Relaxed structures from a DFT study of the Σ51 (117)[1-10] symmetric tilt grain boundary in fluorite NiSi2

They can include metastable forms and reference structures, such as a clean host or a free molecule. Learned potentials proposed many of the starting structures, and made any amorphous part.

One form of the boundary (34 Ni and 68 Si atoms), relaxed in r2SCAN:
102
Lattice="3.8085 0 0 1.9043 13.5992 0 0 0 26.4366" pbc="T T T"
Si 3.806 5.427 0.173
Ni 1.899 13.174 0.208
Si 1.904 7.272 0.603
Si 3.809 9.218 1.044
Ni 3.802 3.336 1.105
Si 1.905 11.147 1.383
Si 3.803 12.923 1.51
Si 3.79 1.181 1.899
Ni 3.809 6.962 1.893
Si 1.899 3.044 2.491
Ni 3.812 10.946 2.678
Si 3.81 4.828 2.938
Ni 1.881 0.855 3.131
Si 1.905 6.728 3.207
Si 3.809 8.757 3.458
Si 1.908 10.723 4.108
Ni 1.91 4.578 4.295
Si 3.78 0.711 4.382
Si 3.812 12.509 4.446
Ni 1.905 8.508 4.625
Si 3.817 4.635 5.675
Si 1.906 6.522 5.756
Ni 1.916 12.448 5.764
Si 3.81 8.459 5.942
Si 1.912 2.863 6.17
Si 3.904 1.182 6.631
Ni 3.81 6.469 6.99
Si 3.827 12.053 7.12
Ni 3.784 3.263 7.596
Si 3.813 9.785 7.827
Ni 1.931 13.096 8.228
Si 1.905 7.07 8.266
Si 3.804 5.234 8.788
Si 1.889 3.44 8.881
Ni 1.909 9.239 9.11
Si 3.807 1.56 9.211
Si 3.829 13.23 9.522
Si 1.915 11.388 9.882
Ni 1.9 5.469 10.06
Si 3.814 9.489 10.366
Ni 1.904 1.809 10.53
Si 1.906 7.68 10.786
Si 3.805 5.753 11.306
Ni 3.817 11.626 11.289
Si 1.904 3.858 11.649
Si 3.809 2.062 11.849
Ni 3.811 7.908 12.106
Si 1.909 0.155 12.155
Si 1.912 11.867 12.566
Ni 3.808 4.125 12.986
Si 3.815 10.036 13.022
Ni 3.813 0.425 13.426
Si 1.907 8.172 13.391
Si 3.808 6.328 13.821
Si 1.904 4.381 14.263
Ni 1.91 10.263 14.323
Si 3.807 2.453 14.601
Si 1.91 0.677 14.728
Ni 1.904 6.638 15.111
Si 1.922 12.418 15.118
Si 3.814 10.555 15.71
Ni 1.901 2.653 15.896
Si 1.903 8.772 16.156
Ni 3.832 12.744 16.35
Si 3.808 6.871 16.425
Si 1.904 4.842 16.676
Si 3.805 2.876 17.326
Ni 3.803 9.021 17.513
Si 1.932 12.888 17.6
Si 1.901 1.09 17.665
Ni 3.808 5.092 17.844
Si 1.896 8.965 18.893
Ni 3.797 1.152 18.982
Si 3.807 7.077 18.975
Si 1.903 5.14 19.16
Si 3.801 10.737 19.388
Si 1.809 12.417 19.849
Ni 1.903 7.13 20.208
Si 1.886 1.546 20.338
Ni 1.929 10.336 20.814
Si 1.899 3.814 21.046
Ni 3.782 0.504 21.446
Si 3.807 6.529 21.484
Si 1.909 8.365 22.006
Si 3.823 10.159 22.099
Ni 3.803 4.361 22.328
Si 1.906 12.04 22.429
Si 1.884 0.369 22.74
Si 3.798 2.211 23.1
Ni 3.813 8.13 23.279
Si 1.899 4.111 23.585
Ni 3.809 11.79 23.749
Si 3.806 5.919 24.005
Ni 1.895 1.974 24.507
Si 1.908 7.846 24.524
Si 3.809 9.741 24.867
Si 1.904 11.538 25.067
Ni 1.902 5.692 25.325
Si 3.804 13.444 25.373
Si 3.801 1.732 25.784
Si 1.898 3.563 26.24
Ni 1.905 9.474 26.204

One form of the boundary (32 Ni and 64 Si atoms), relaxed in r2SCAN:
96
Lattice="3.8085 0 0 1.9043 13.5992 0 0 0 24.9429" pbc="T T T"
Si 2.854 2.466 0.151
Si 0.962 4.29 0.384
Ni 2.859 11.854 0.66
Si 2.888 6.167 0.778
Si 4.768 8.01 1.31
Ni 0.947 2.263 1.433
Si 2.852 9.769 1.774
Ni 0.994 5.828 1.995
Si 4.762 11.641 1.985
Si 0.951 0.069 2.211
Si 2.85 2.038 2.861
Ni 4.748 9.508 3.138
Si 0.947 3.822 3.222
Si 2.907 5.634 3.228
Ni 4.759 13.437 3.386
Ni 2.837 3.726 4.53
Si 2.839 9.558 4.529
Si 4.756 11.471 4.547
Si 2.854 13.407 4.705
Si 4.741 7.784 5.009
Si 2.688 6.1 5.46
Ni 2.852 11.432 5.768
Si 0.92 3.344 5.903
Ni 2.896 8.155 6.463
Si 0.945 1.078 6.64
Ni 2.808 4.382 6.979
Si 4.756 12.023 7.044
Si 2.862 10.186 7.551
Si 4.785 8.35 7.739
Ni 2.848 0.561 7.95
Si 2.858 6.411 8.031
Si 0.915 4.525 8.277
Si 2.838 2.728 8.684
Ni 4.765 10.448 8.816
Si 0.944 0.817 9.206
Ni 0.953 6.632 9.364
Si 4.761 12.613 9.633
Ni 0.935 2.989 10.061
Si 2.86 10.734 10.055
Si 4.754 8.755 10.328
Si 2.855 6.887 10.678
Ni 2.858 12.849 11.008
Si 0.945 5.053 11.097
Si 2.842 3.23 11.35
Ni 2.848 9.022 11.574
Si 0.948 1.434 11.806
Si 4.762 13.095 12.273
Ni 2.849 5.292 12.402
Si 2.859 11.133 12.622
Si 4.751 9.31 12.856
Ni 2.853 1.745 13.131
Si 2.824 7.432 13.25
Si 0.945 5.589 13.781
Ni 4.766 11.336 13.905
Si 2.861 3.83 14.246
Si 0.95 1.958 14.457
Ni 4.719 7.771 14.467
Si 4.762 13.53 14.683
Si 2.862 11.561 15.333
Ni 0.964 4.092 15.61
Si 2.806 7.965 15.7
Si 4.766 9.777 15.694
Ni 0.953 0.162 15.858
Si 0.956 2.129 17.019
Si 2.873 4.042 17.001
Ni 2.876 9.873 17.001
Si 2.858 0.192 17.176
Si 0.972 5.815 17.481
Si 3.024 7.5 17.931
Ni 2.861 2.167 18.24
Si 4.793 10.256 18.375
Ni 2.817 5.444 18.934
Si 4.768 12.521 19.112
Si 0.956 1.576 19.516
Ni 2.904 9.217 19.45
Si 2.851 3.414 20.022
Si 0.928 5.249 20.211
Ni 2.865 13.038 20.421
Si 2.855 7.189 20.503
Si 4.798 9.075 20.748
Si 2.875 10.872 21.156
Ni 0.947 3.152 21.288
Si 4.769 12.783 21.677
Ni 4.76 6.968 21.836
Si 0.952 0.986 22.105
Si 2.853 2.865 22.526
Ni 4.778 10.61 22.533
Si 0.959 4.844 22.799
Si 2.858 6.712 23.149
Ni 2.855 0.75 23.48
Si 4.768 8.546 23.568
Si 2.871 10.369 23.822
Ni 2.865 4.577 24.046
Si 4.765 12.165 24.278
Si 0.951 0.504 24.745
Ni 2.864 8.307 24.873

One form of the boundary (32 Ni and 64 Si atoms), relaxed in r2SCAN:
96
Lattice="3.8085 0 0 1.9043 13.5992 0 0 0 25.2469" pbc="T T T"
Ni 2.856 12.406 0.177
Si 2.856 6.431 0.364
Si 4.761 8.327 0.772
Ni 0.952 2.565 0.94
Si 2.856 10.297 1.143
Si 4.761 12.175 1.503
Ni 0.952 6.098 1.611
Si 0.952 0.429 1.917
Si 2.856 2.291 2.321
Ni 4.761 10.046 2.355
Si 0.952 4.042 2.803
Si 2.856 5.799 2.971
Ni 2.856 0.168 3.16
Si 4.761 7.887 3.175
Si 2.856 9.807 3.764
Ni 2.856 3.696 4.135
Si 4.761 11.619 4.073
Ni 2.856 7.597 4.288
Si 0.952 0.09 4.716
Si 2.856 1.544 5.33
Ni 2.856 11.465 5.339
Si 0.952 4.439 5.406
Si 4.761 6.81 5.408
Si 2.856 7.739 6.525
Ni 2.856 3.796 6.673
Si 4.761 11.716 6.665
Si 2.856 9.996 7.086
Ni 2.856 0.27 7.562
Si 2.856 5.866 7.898
Si 0.952 4.101 7.998
Ni 4.761 10.181 8.402
Si 2.856 2.334 8.463
Si 0.952 0.475 8.804
Ni 0.952 6.108 9.195
Si 4.761 12.281 9.23
Si 2.856 10.317 9.613
Si 4.761 8.381 9.846
Ni 0.952 2.603 9.86
Si 2.856 6.535 10.382
Ni 2.856 12.449 10.591
Si 0.952 4.667 10.876
Si 2.856 2.856 11.154
Ni 2.856 8.685 11.238
Si 0.952 0.958 11.481
Si 4.761 12.674 11.896
Ni 2.856 4.982 12.166
Si 2.856 10.797 12.25
Si 4.761 8.969 12.483
Ni 2.856 1.194 12.801
Si 2.856 7.168 12.987
Si 0.952 5.273 13.395
Ni 4.761 11.034 13.563
Si 2.856 3.302 13.767
Si 0.952 1.424 14.127
Ni 4.761 7.501 14.234
Si 4.761 13.17 14.54
Si 2.856 11.308 14.945
Ni 0.952 3.553 14.978
Si 4.761 9.557 15.426
Si 2.856 7.8 15.594
Si 0.952 5.712 15.799
Ni 2.856 13.431 15.783
Si 2.856 3.792 16.388
Si 0.952 1.98 16.697
Ni 2.856 9.903 16.759
Ni 2.856 6.003 16.911
Si 4.761 13.51 17.339
Ni 2.856 2.134 17.962
Si 0.952 6.789 18.032
Si 4.761 9.16 18.03
Si 2.856 12.055 17.953
Si 2.856 5.86 19.148
Si 0.952 1.883 19.289
Ni 2.856 9.804 19.297
Si 2.856 3.603 19.709
Ni 2.856 13.329 20.185
Si 2.856 7.734 20.522
Si 4.761 9.498 20.622
Ni 0.952 3.418 21.026
Si 2.856 11.265 21.086
Si 4.761 13.125 21.428
Ni 4.761 7.491 21.818
Si 0.952 1.319 21.853
Si 2.856 3.283 22.237
Si 0.952 5.218 22.469
Ni 4.761 10.996 22.484
Si 2.856 7.065 23.005
Ni 2.856 1.15 23.214
Si 4.761 8.932 23.499
Si 2.856 10.743 23.777
Ni 2.856 4.914 23.861
Si 4.761 12.641 24.104
Si 0.952 0.926 24.52
Ni 2.856 8.617 24.789
Si 2.856 2.802 24.874
Si 0.952 4.631 25.107

One form of the boundary (62 Ni and 124 Si atoms), relaxed in r2SCAN:
186
Lattice="7.6171 0 0 -1.9043 13.5992 0 0 0 24.0899" pbc="T T T"
Si 2.855 2.693 0.065
Si 6.667 2.695 0.067
Ni 2.856 12.212 0.524
Si 0.952 4.616 0.594
Si 4.764 4.63 0.582
Ni -0.945 12.229 0.564
Si 2.854 6.402 1.059
Si 6.665 6.405 1.055
Si 0.961 8.181 1.209
Si 4.754 8.186 1.208
Ni 0.953 2.441 1.323
Ni 4.76 2.462 1.3
Si -0.951 10.087 1.548
Si 2.856 10.073 1.512
Si 4.745 11.945 1.832
Si 0.976 11.955 1.837
Si 0.967 0.308 2.182
Si 4.769 0.29 2.193
Ni 0.948 6.159 2.393
Ni 4.762 6.18 2.383
Si 6.646 2.142 2.646
Si 2.875 2.162 2.662
Ni 0.965 9.783 2.838
Ni 4.747 9.787 2.839
Si 4.759 3.974 3.121
Si 0.936 3.934 3.165
Ni 2.911 0.021 3.392
Ni 6.639 0.005 3.374
Si 2.857 5.934 3.824
Si 6.661 5.891 3.845
Si 0.957 7.758 4.176
Si 4.751 7.761 4.174
Si -0.952 9.545 4.154
Si 2.858 9.787 4.246
Ni 6.641 3.588 4.383
Ni 2.856 3.66 4.369
Si 1.057 11.572 4.356
Si 4.677 11.571 4.358
Si -0.945 13.284 4.521
Si 6.065 1.169 5.325
Si 3.585 1.067 5.366
Ni -0.939 11.289 5.501
Si 4.732 3.353 5.613
Ni -0.958 7.688 5.602
Ni 2.854 7.923 5.644
Si 0.953 3.292 5.678
Si 0.969 1.035 6.333
Si 0.993 11.766 6.721
Si 4.737 11.767 6.715
Ni 6.622 4.031 6.797
Ni 2.869 4.09 6.803
Si 2.856 10.016 6.837
Si 0.944 7.968 7.044
Si 4.763 7.97 7.047
Si -0.952 9.701 6.991
Si 2.86 6.249 7.435
Ni 2.873 0.355 7.497
Ni 6.669 0.354 7.491
Si 6.652 6.189 7.451
Si 0.935 4.314 7.97
Si 4.753 4.328 8.007
Ni 0.969 10.029 8.295
Ni 4.74 10.03 8.288
Si 2.884 2.469 8.398
Si 6.631 2.453 8.411
Si 4.768 0.623 8.719
Si 0.956 0.595 8.778
Ni 0.944 6.467 8.861
Ni 4.76 6.488 8.877
Si 0.951 12.298 9.127
Si 4.763 12.296 9.118
Si 2.856 10.328 9.6
Si -0.956 10.35 9.584
Ni 0.946 2.745 9.728
Ni 4.761 2.779 9.763
Si 0.962 8.495 9.984
Si 4.747 8.505 9.989
Si 2.851 6.707 10.16
Si 6.662 6.704 10.171
Ni -0.954 12.539 10.439
Ni 2.859 12.536 10.427
Si 0.949 4.891 10.591
Si 4.76 4.908 10.604
Si 2.85 3.03 10.97
Si 6.665 3.018 10.986
Si 0.946 1.098 11.327
Si 4.76 1.092 11.299
Ni -0.956 8.726 11.316
Ni 2.857 8.716 11.338
Si 0.956 12.803 11.738
Si 4.756 12.798 11.723
Ni 2.851 5.175 11.905
Ni 6.667 5.158 11.926
Si -0.954 10.905 12.112
Si 2.858 10.907 12.11
Ni 2.856 1.387 12.569
Ni 6.657 1.37 12.609
Si 0.949 8.97 12.627
Si 4.761 8.983 12.639
Si -0.953 7.194 13.1
Si 2.859 7.197 13.104
Si 0.958 5.413 13.253
Si 4.752 5.418 13.254
Ni 0.953 11.137 13.345
Ni 4.759 11.158 13.368
Si 2.857 3.526 13.557
Si 6.664 3.512 13.593
Si 4.737 1.644 13.882
Si 0.968 1.654 13.877
Si 0.944 13.309 14.238
Si 4.746 13.291 14.227
Ni 0.951 7.419 14.428
Ni 4.765 7.44 14.438
Si 2.838 11.437 14.707
Si -0.933 11.457 14.691
Ni 0.966 3.812 14.884
Ni 4.747 3.816 14.883
Si 0.954 9.625 15.166
Si 4.777 9.665 15.21
Ni -0.926 13.594 15.419
Ni 2.802 13.578 15.437
Si -0.948 7.708 15.89
Si 2.856 7.666 15.869
Si 6.665 4.054 16.199
Si 0.962 5.838 16.218
Si 4.756 5.841 16.221
Si 2.855 3.812 16.291
Si 1.036 2.029 16.403
Si 4.656 2.027 16.401
Ni 2.856 9.939 16.414
Ni -0.929 10.011 16.428
Si 6.658 0.315 16.565
Si -0.352 12.43 17.37
Si 2.127 12.533 17.411
Ni 6.652 2.31 17.546
Ni 6.671 5.911 17.647
Ni 2.859 5.676 17.689
Si 0.981 10.246 17.658
Si 4.76 10.307 17.723
Si 4.744 12.564 18.378
Si 0.976 1.832 18.76
Si 4.72 1.833 18.766
Ni 2.844 9.51 18.848
Ni -0.909 9.568 18.842
Si 2.856 3.583 18.882
Si 6.665 3.898 19.036
Si 0.95 5.629 19.092
Si 4.769 5.631 19.089
Si -0.939 7.41 19.496
Si 2.853 7.35 19.48
Ni -0.956 13.246 19.536
Ni 2.839 13.245 19.542
Si 4.778 9.285 20.015
Si 0.96 9.271 20.052
Ni 0.973 3.569 20.333
Ni 4.744 3.57 20.34
Si 2.829 11.13 20.443
Si -0.918 11.146 20.456
Si 0.944 12.976 20.764
Si 4.757 13.005 20.823
Ni 0.953 7.111 20.922
Ni 4.769 7.132 20.906
Si 0.95 1.303 21.163
Si 4.761 1.301 21.172
Si 6.668 3.249 21.629
Si 2.857 3.272 21.645
Ni 0.952 10.821 21.808
Ni 4.767 10.854 21.773
Si 0.965 5.095 22.034
Si 4.751 5.104 22.029
Si -0.949 6.895 22.216
Si 2.861 6.893 22.205
Ni 2.854 1.064 22.472
Ni 6.667 1.06 22.484
Si 0.953 8.692 22.649
Si 4.764 8.708 22.636
Si -0.952 10.582 23.031
Si 2.862 10.57 23.015
Si 0.952 12.507 23.344
Ni 2.856 4.883 23.383
Ni 6.669 4.873 23.361
Si 4.767 12.502 23.372
Si 0.957 0.801 23.768
Si 4.757 0.797 23.783
Ni 2.862 8.424 23.95
Ni -0.954 8.441 23.971

One form of the boundary (66 Ni and 132 Si atoms), relaxed in r2SCAN:
198
Lattice="7.6171 0 0 -1.9043 13.5992 0 0 0 25.1574" pbc="T T T"
Si 2.865 2.399 0.058
Si 6.656 2.395 0.057
Si 0.953 4.224 0.368
Si 4.761 4.28 0.401
Ni -0.964 11.799 0.676
Ni 2.864 11.825 0.679
Si 2.846 6.144 0.763
Si 6.675 6.139 0.763
Si 4.761 8.003 1.208
Ni 0.952 2.126 1.326
Si 0.951 7.966 1.284
Ni 4.76 2.209 1.382
Si -0.941 9.7 1.747
Si 2.844 9.71 1.746
Ni 0.952 5.764 1.981
Ni 4.761 5.868 2.045
Si 0.949 11.597 2.002
Si 4.76 11.581 2.011
Si 4.763 0.005 2.207
Si -0.956 13.575 2.198
Si 2.853 1.977 2.679
Si 6.668 1.972 2.677
Si 0.951 3.682 3.063
Ni 4.76 9.372 3.105
Ni 0.951 9.45 3.116
Si 4.76 3.772 3.164
Si 2.88 5.559 3.243
Si 6.641 5.557 3.244
Ni 0.95 13.414 3.476
Ni 4.761 13.407 3.479
Si 4.759 7.194 4.099
Ni 6.665 3.548 4.509
Ni 2.855 3.553 4.511
Ni 0.953 5.584 4.522
Si 2.872 9.443 4.529
Si -0.969 9.454 4.537
Si 0.953 11.3 4.54
Si 4.762 11.275 4.536
Si -0.952 13.314 4.762
Si 2.855 13.295 4.762
Si 0.952 7.824 5.107
Si 2.859 1.38 5.202
Si 6.662 1.375 5.2
Si 2.97 6.174 5.571
Si 6.552 6.172 5.571
Ni -0.954 11.387 5.779
Ni 2.86 11.366 5.778
Si 4.76 3.418 5.999
Si 0.953 3.509 6.05
Ni -0.878 8.2 6.543
Ni 2.784 8.201 6.543
Si 4.761 1.141 6.696
Si 0.952 1.198 6.694
Ni 2.901 4.44 7.082
Ni 6.618 4.437 7.082
Si 0.954 11.948 7.078
Si 4.761 11.944 7.075
Si -0.955 10.192 7.629
Si 2.861 10.189 7.635
Si 4.761 8.371 7.745
Si 0.953 8.386 7.848
Ni 2.855 0.575 7.91
Ni 6.667 0.569 7.919
Si 2.861 6.481 8.108
Si 6.66 6.479 8.108
Si 0.952 4.597 8.367
Si 4.76 4.586 8.423
Si 2.869 2.755 8.749
Si 6.652 2.754 8.75
Ni 0.953 10.485 8.914
Ni 4.762 10.473 8.911
Si 0.955 0.85 9.243
Si 4.758 0.852 9.248
Ni 4.76 6.694 9.445
Ni 0.951 6.68 9.464
Si 0.952 12.661 9.654
Si 4.763 12.65 9.658
Ni 0.952 3.005 10.106
Ni 4.761 2.985 10.15
Si -0.952 10.767 10.13
Si 2.858 10.765 10.132
Si 0.951 8.793 10.424
Si 4.761 8.791 10.411
Si -0.957 6.942 10.756
Si 2.86 6.936 10.757
Ni -0.947 12.921 11.034
Ni 2.854 12.922 11.037
Si 0.951 5.08 11.145
Si 4.761 5.086 11.145
Si 2.852 3.246 11.44
Si 6.671 3.257 11.436
Ni -0.947 9.066 11.689
Ni 2.85 9.06 11.688
Si 0.952 1.482 11.895
Si 4.764 1.475 11.922
Si 0.951 13.16 12.329
Si 4.765 13.202 12.306
Ni 2.863 5.326 12.453
Ni 6.658 5.336 12.451
Si -0.943 11.204 12.636
Si 2.848 11.2 12.636
Si 4.759 9.376 12.947
Si 0.952 9.319 12.98
Ni 2.849 1.774 13.257
Ni 6.677 1.8 13.255
Si -0.962 7.46 13.341
Si 2.867 7.455 13.342
Si 0.952 5.596 13.786
Si 4.762 5.634 13.862
Ni 4.76 11.473 13.904
Ni 0.953 11.391 13.961
Si 2.869 3.889 14.325
Si 6.654 3.9 14.325
Si 0.953 2.018 14.59
Si 4.763 2.002 14.58
Ni 0.952 7.731 14.624
Ni 4.761 7.835 14.56
Si 6.669 0.025 14.776
Si 0.95 13.594 14.786
Si -0.955 11.628 15.256
Si 2.859 11.622 15.258
Si 4.762 9.917 15.642
Ni 4.762 4.149 15.695
Ni 0.953 4.227 15.684
Si 0.953 9.827 15.743
Si -0.928 8.042 15.823
Si 2.833 8.041 15.822
Ni 0.951 0.192 16.058
Ni 4.763 0.186 16.055
Si 0.954 6.405 16.678
Si 0.951 2.325 17.114
Si 4.759 2.299 17.118
Si 6.682 4.145 17.115
Si 2.841 4.156 17.108
Ni 4.76 8.015 17.101
Ni 2.857 10.046 17.09
Ni -0.952 10.051 17.087
Si 2.858 0.304 17.341
Si 6.665 0.285 17.341
Si 4.76 5.775 17.686
Si -0.949 12.224 17.779
Si 2.854 12.219 17.781
Si -0.839 7.427 18.15
Si 2.743 7.425 18.15
Ni 2.852 2.233 18.356
Ni 6.666 2.212 18.358
Si 4.76 10.091 18.628
Si 0.953 10.181 18.577
Ni 2.929 5.398 19.122
Ni 6.591 5.399 19.122
Si 4.761 12.401 19.273
Si 0.951 12.458 19.274
Si 0.952 1.655 19.654
Si 4.759 1.651 19.657
Ni -0.905 9.162 19.66
Ni 2.811 9.159 19.66
Si 2.852 3.41 20.214
Si 6.667 3.407 20.208
Si 0.951 5.228 20.324
Si 4.76 5.214 20.426
Ni -0.954 13.031 20.498
Ni 2.858 13.025 20.489
Si -0.947 7.12 20.687
Si 2.852 7.118 20.687
Si 4.761 9.002 20.945
Si 0.953 9.014 21.002
Si -0.939 10.845 21.329
Si 2.843 10.844 21.328
Ni 0.951 3.127 21.49
Ni 4.76 3.114 21.492
Si 0.955 12.748 21.827
Si 4.758 12.749 21.821
Ni 0.952 6.905 22.024
Ni 4.761 6.919 22.043
Si 0.95 0.949 22.237
Si 4.76 0.938 22.233
Si 2.855 2.835 22.711
Si 6.665 2.832 22.708
Ni 0.952 10.614 22.729
Ni 4.761 10.594 22.684
Si 0.952 4.808 22.99
Si 4.762 4.806 23.003
Si 2.853 6.663 23.335
Si 6.669 6.657 23.335
Ni 2.859 0.677 23.615
Ni 6.66 0.678 23.613
Si 0.952 8.514 23.724
Si 4.762 8.519 23.723
Si -0.958 10.342 24.015
Si 2.861 10.353 24.019
Ni 2.863 4.539 24.267
Ni 6.66 4.533 24.267
Si 0.949 12.124 24.5
Si 4.761 12.118 24.474
Si 0.948 0.397 24.885
Si 4.762 0.44 24.908
Ni -0.945 8.263 25.029
Ni 2.85 8.273 25.032

One form of the boundary (62 Ni and 124 Si atoms), relaxed in r2SCAN:
186
Lattice="7.6171 0 0 1.9043 13.5992 0 0 0 24.0801" pbc="T T T"
Si 3.804 3.297 0.237
Si 7.61 3.298 0.243
Si 1.887 5.194 0.555
Si 5.721 5.192 0.55
Si 3.801 7.169 0.85
Si 7.61 7.153 0.919
Ni 3.802 12.993 1.126
Ni 7.612 13.013 1.107
Si 1.885 9.02 1.298
Si 5.726 9.018 1.301
Ni 1.906 3.004 1.547
Ni 5.7 3.003 1.551
Si 3.816 10.795 1.848
Si 7.621 10.818 1.821
Ni 1.918 6.906 2.067
Ni 5.684 6.901 2.06
Si 1.889 12.722 2.573
Si 5.713 12.717 2.571
Si 1.893 0.983 2.873
Si 5.699 0.983 2.872
Si 3.801 2.825 2.909
Si 7.611 2.856 2.912
Si 1.882 4.814 3.005
Si 5.721 4.814 3.004
Ni 1.9 10.447 3.056
Ni 5.737 10.444 3.061
Si 3.805 6.656 3.326
Si 1.841 8.283 4.032
Si 5.791 8.277 4.015
Ni 3.8 4.62 4.248
Ni 3.789 0.904 4.307
Ni 7.597 0.929 4.304
Ni 7.611 4.679 4.26
Si 3.829 10.122 4.314
Si 7.638 10.127 4.317
Si 7.614 6.863 4.905
Ni 3.82 7.984 5.094
Si 1.91 4.958 5.483
Si 5.693 4.953 5.48
Si 7.606 2.926 5.646
Si 1.877 1.114 5.737
Si 5.691 1.111 5.739
Si 3.797 2.896 5.661
Si 1.902 12.874 6.087
Si 5.712 12.857 6.091
Ni 1.832 7.17 6.29
Ni 5.77 7.151 6.297
Si 3.535 11.003 6.488
Si 7.329 10.983 6.491
Ni 1.885 3.168 7.005
Ni 5.711 3.166 7.005
Si 1.877 9.312 7.099
Si 5.673 9.294 7.097
Si 3.792 7.407 7.448
Si 7.603 7.417 7.524
Ni 3.841 13.147 7.492
Ni 7.652 13.143 7.49
Si 5.711 5.445 7.856
Si 1.894 5.455 7.857
Si 3.801 3.49 8.284
Si 7.61 3.486 8.296
Ni 3.822 9.585 8.436
Ni 7.629 9.591 8.438
Si 1.913 1.592 8.65
Si 5.726 1.59 8.651
Si 1.924 13.411 8.802
Si 5.736 13.411 8.797
Ni 3.801 5.704 9.125
Ni 7.614 5.695 9.153
Si 3.816 11.685 9.325
Si 7.626 11.686 9.328
Si 1.914 9.826 9.681
Si 5.721 9.823 9.684
Ni 3.82 1.829 9.986
Ni 7.627 1.826 9.992
Si 3.809 7.88 9.988
Si 7.622 7.883 10.011
Si 5.704 5.965 10.424
Si 1.906 5.975 10.453
Ni 1.91 11.958 10.645
Ni 5.719 11.962 10.64
Si 3.811 4.034 10.771
Si 7.622 4.027 10.784
Si 1.914 2.106 11.303
Si 5.722 2.109 11.309
Ni 1.91 8.168 11.288
Ni 5.715 8.159 11.297
Si 3.817 0.369 11.828
Si 7.62 0.369 11.83
Ni 1.912 4.275 12.011
Ni 5.713 4.278 12.023
Si 3.817 12.188 11.958
Si 7.622 12.198 11.965
Si 1.911 10.301 12.283
Si 5.717 10.302 12.277
Si 3.8 8.407 12.59
Si 7.634 8.405 12.595
Si 5.72 6.43 12.89
Si 1.911 6.447 12.959
Ni 1.909 0.586 13.147
Ni 5.719 0.606 13.166
Si 3.795 4.581 13.341
Si 7.637 4.579 13.338
Ni 3.821 10.596 13.591
Ni 7.616 10.595 13.587
Si 1.901 2.781 13.861
Si 5.705 2.804 13.888
Ni 3.837 6.698 14.1
Ni 7.604 6.693 14.107
Si 3.808 0.882 14.611
Si 7.632 0.877 14.613
Si 5.72 10.774 14.949
Si 3.822 12.616 14.912
Si 7.628 12.616 14.913
Si 3.801 8.785 15.044
Si 7.639 8.785 15.045
Si 1.91 10.743 14.952
Ni 3.785 3.155 15.101
Ni 7.621 3.152 15.096
Si 5.716 6.943 15.366
Si 3.731 5.323 16.055
Si 7.68 5.316 16.072
Ni 1.91 8.92 16.3
Ni 5.721 8.979 16.289
Ni 1.924 12.67 16.345
Ni 5.733 12.695 16.347
Si 1.883 3.472 16.357
Si 5.692 3.477 16.354
Si 1.908 6.736 16.945
Ni 5.702 5.615 17.134
Si 3.828 8.647 17.52
Si 7.612 8.641 17.523
Si 1.916 10.673 17.686
Si 5.725 10.703 17.701
Si 3.83 12.489 17.779
Si 7.645 12.486 17.777
Si 3.81 0.742 18.131
Si 7.619 0.725 18.128
Ni 3.751 6.448 18.337
Ni 7.689 6.429 18.33
Si 2.192 2.616 18.531
Si 5.986 2.596 18.528
Ni 3.811 10.434 19.045
Ni 7.636 10.431 19.045
Si 3.848 4.305 19.137
Si 7.644 4.288 19.139
Ni 1.869 0.457 19.53
Ni 5.68 0.452 19.532
Si 5.729 6.192 19.488
Si 1.918 6.182 19.564
Si 7.627 8.144 19.897
Si 3.81 8.155 19.896
Si 1.911 10.113 20.336
Si 5.72 10.109 20.325
Ni 1.892 4.008 20.478
Ni 5.7 4.014 20.476
Si 3.795 12.01 20.691
Si 7.608 12.008 20.69
Si 3.786 0.188 20.838
Si 7.598 0.188 20.842
Ni 1.908 7.905 21.193
Ni 5.72 7.895 21.165
Si 1.895 1.914 21.368
Si 5.705 1.915 21.365
Si 3.8 3.776 21.724
Si 7.607 3.773 21.721
Si 5.712 5.719 22.028
Ni 1.894 11.773 22.033
Ni 5.701 11.771 22.026
Si 1.899 5.716 22.051
Si 3.818 7.634 22.464
Si 7.616 7.624 22.493
Ni 3.802 1.638 22.68
Ni 7.612 1.641 22.686
Si 1.899 9.572 22.824
Si 5.71 9.566 22.812
Ni 3.807 5.44 23.337
Ni 7.612 5.432 23.328
Si 3.8 11.49 23.349
Si 7.607 11.493 23.343
Si 1.901 13.23 23.87
Si 5.704 13.23 23.868
Si 1.899 1.401 24.005
Si 5.704 1.411 23.999
Ni 3.808 9.321 24.063
Ni 7.609 9.324 24.051
